Relaxed structures: BaTiAs2

Biaxial strain was applied to BaTiAs2 in the (0001) plane. Positive strain is tensile. Indices refer to the conventional cell of the ordered crystal (P63/mmc). The atoms and the rest of the lattice relaxed, so that the only stress is the imposed one.

BaTiAs2 (P63/mmc), relaxed in TM (VASP):
{"group": "P6_3/mmc", "cell": {"a": 3.915, "c": 14.462}, "sites": [["As", "4f", "1/3", "2/3", 0.5938], ["Ba", "2c", "1/3", "2/3", 0.25], ["Ti", "2a", 0, 0, 0]]}

BaTiAs2 (P63/mmc), relaxed in HISS (our DFT code):
{"group": "P6_3/mmc", "cell": {"a": 3.951, "c": 14.42}, "sites": [["As", "4f", "1/3", "2/3", 0.5933], ["Ba", "2c", "1/3", "2/3", 0.25], ["Ti", "2a", 0, 0, 0]]}

BaTiAs2 (P63/mmc), +1.2% biaxial strain in the (0001) plane, relaxed in r2SCAN (our DFT code):
{"group": "P6_3/mmc", "cell": {"a": 4.012, "c": 14.368}, "sites": [["As", "4f", "1/3", "2/3", 0.5931], ["Ba", "2c", "1/3", "2/3", 0.25], ["Ti", "2a", 0, 0, 0]]}

BaTiAs2 (P63/mmc), +1.2% biaxial strain in the (0001) plane, relaxed in PBEsol (our DFT code):
{"group": "P6_3/mmc", "cell": {"a": 3.938, "c": 14.22}, "sites": [["As", "4f", "1/3", "2/3", 0.5936], ["Ba", "2c", "1/3", "2/3", 0.25], ["Ti", "2a", 0, 0, 0]]}

BaTiAs2 (P63/mmc), +1.2% biaxial strain in the (0001) plane, relaxed in TM (VASP):
{"group": "P6_3/mmc", "cell": {"a": 3.962, "c": 14.309}, "sites": [["As", "4f", "1/3", "2/3", 0.5933], ["Ba", "2c", "1/3", "2/3", 0.25], ["Ti", "2a", 0, 0, 0]]}

BaTiAs2 (P63/mmc), +1.2% biaxial strain in the (0001) plane, relaxed in HISS (our DFT code):
{"group": "P6_3/mmc", "cell": {"a": 3.997, "c": 14.307}, "sites": [["As", "4f", "1/3", "2/3", 0.5929], ["Ba", "2c", "1/3", "2/3", 0.25], ["Ti", "2a", 0, 0, 0]]}

BaTiAs2 (P63/mmc), +1.2% biaxial strain in the (0001) plane, relaxed in HSE06 (our DFT code):
{"group": "P6_3/mmc", "cell": {"a": 3.993, "c": 14.345}, "sites": [["As", "4f", "1/3", "2/3", 0.5932], ["Ba", "2c", "1/3", "2/3", 0.25], ["Ti", "2a", 0, 0, 0]]}

BaTiAs2 (P63/mmc), +2.4% biaxial strain in the (0001) plane, relaxed in r2SCAN (our DFT code):
{"group": "P6_3/mmc", "cell": {"a": 4.059, "c": 14.233}, "sites": [["As", "4f", "1/3", "2/3", 0.5926], ["Ba", "2c", "1/3", "2/3", 0.25], ["Ti", "2a", 0, 0, 0]]}

BaTiAs2 (P63/mmc), +2.4% biaxial strain in the (0001) plane, relaxed in PBEsol (our DFT code):
{"group": "P6_3/mmc", "cell": {"a": 3.985, "c": 14.059}, "sites": [["As", "4f", "1/3", "2/3", 0.5931], ["Ba", "2c", "1/3", "2/3", 0.25], ["Ti", "2a", 0, 0, 0]]}

BaTiAs2 (P63/mmc), +2.4% biaxial strain in the (0001) plane, relaxed in TM (VASP):
{"group": "P6_3/mmc", "cell": {"a": 4.009, "c": 14.153}, "sites": [["As", "4f", "1/3", "2/3", 0.5927], ["Ba", "2c", "1/3", "2/3", 0.25], ["Ti", "2a", 0, 0, 0]]}

BaTiAs2 (P63/mmc), +2.4% biaxial strain in the (0001) plane, relaxed in HISS (our DFT code):
{"group": "P6_3/mmc", "cell": {"a": 4.045, "c": 14.191}, "sites": [["As", "4f", "1/3", "2/3", 0.5925], ["Ba", "2c", "1/3", "2/3", 0.25], ["Ti", "2a", 0, 0, 0]]}

BaTiAs2 (P63/mmc), +2.4% biaxial strain in the (0001) plane, relaxed in HSE06 (our DFT code):
{"group": "P6_3/mmc", "cell": {"a": 4.04, "c": 14.21}, "sites": [["As", "4f", "1/3", "2/3", 0.5927], ["Ba", "2c", "1/3", "2/3", 0.25], ["Ti", "2a", 0, 0, 0]]}

BaTiAs2 (P63/mmc), +3.6% biaxial strain in the (0001) plane, relaxed in r2SCAN (our DFT code):
{"group": "P6_3/mmc", "cell": {"a": 4.107, "c": 14.086}, "sites": [["As", "4f", "1/3", "2/3", 0.5922], ["Ba", "2c", "1/3", "2/3", 0.25], ["Ti", "2a", 0, 0, 0]]}

BaTiAs2 (P63/mmc), +3.6% biaxial strain in the (0001) plane, relaxed in PBEsol (our DFT code):
{"group": "P6_3/mmc", "cell": {"a": 4.032, "c": 13.9}, "sites": [["As", "4f", "1/3", "2/3", 0.5925], ["Ba", "2c", "1/3", "2/3", 0.25], ["Ti", "2a", 0, 0, 0]]}

BaTiAs2 (P63/mmc), +3.6% biaxial strain in the (0001) plane, relaxed in TM (VASP):
{"group": "P6_3/mmc", "cell": {"a": 4.056, "c": 13.999}, "sites": [["As", "4f", "1/3", "2/3", 0.5922], ["Ba", "2c", "1/3", "2/3", 0.25], ["Ti", "2a", 0, 0, 0]]}

BaTiAs2 (P63/mmc), +3.6% biaxial strain in the (0001) plane, relaxed in HISS (our DFT code):
{"group": "P6_3/mmc", "cell": {"a": 4.092, "c": 14.076}, "sites": [["As", "4f", "1/3", "2/3", 0.592], ["Ba", "2c", "1/3", "2/3", 0.25], ["Ti", "2a", 0, 0, 0]]}

BaTiAs2 (P63/mmc), +3.6% biaxial strain in the (0001) plane, relaxed in HSE06 (our DFT code):
{"group": "P6_3/mmc", "cell": {"a": 4.087, "c": 14.073}, "sites": [["As", "4f", "1/3", "2/3", 0.5922], ["Ba", "2c", "1/3", "2/3", 0.25], ["Ti", "2a", 0, 0, 0]]}

BaTiAs2 (P63/mmc), +3.6% biaxial strain in the (0001) plane, other dimensions held, relaxed in r2SCAN (our DFT code):
{"group": "P6_3/mmc", "cell": {"a": 4.107, "c": 14.493}, "sites": [["As", "4f", "1/3", "2/3", 0.592], ["Ba", "2c", "1/3", "2/3", 0.25], ["Ti", "2a", 0, 0, 0]]}

BaTiAs2 (P63/mmc), +3.6% biaxial strain in the (0001) plane, other dimensions held, relaxed in PBEsol (our DFT code):
{"group": "P6_3/mmc", "cell": {"a": 4.032, "c": 14.376}, "sites": [["As", "4f", "1/3", "2/3", 0.5923], ["Ba", "2c", "1/3", "2/3", 0.25], ["Ti", "2a", 0, 0, 0]]}

BaTiAs2 (P63/mmc), +3.6% biaxial strain in the (0001) plane, other dimensions held, relaxed in TM (VASP):
{"group": "P6_3/mmc", "cell": {"a": 4.056, "c": 14.463}, "sites": [["As", "4f", "1/3", "2/3", 0.592], ["Ba", "2c", "1/3", "2/3", 0.25], ["Ti", "2a", 0, 0, 0]]}

BaTiAs2 (P63/mmc), +3.6% biaxial strain in the (0001) plane, other dimensions held, relaxed in HISS (our DFT code):
{"group": "P6_3/mmc", "cell": {"a": 4.092, "c": 14.425}, "sites": [["As", "4f", "1/3", "2/3", 0.5918], ["Ba", "2c", "1/3", "2/3", 0.25], ["Ti", "2a", 0, 0, 0]]}

BaTiAs2 (P63/mmc), +3.6% biaxial strain in the (0001) plane, other dimensions held, relaxed in HSE06 (our DFT code):
{"group": "P6_3/mmc", "cell": {"a": 4.087, "c": 14.467}, "sites": [["As", "4f", "1/3", "2/3", 0.5919], ["Ba", "2c", "1/3", "2/3", 0.25], ["Ti", "2a", 0, 0, 0]]}
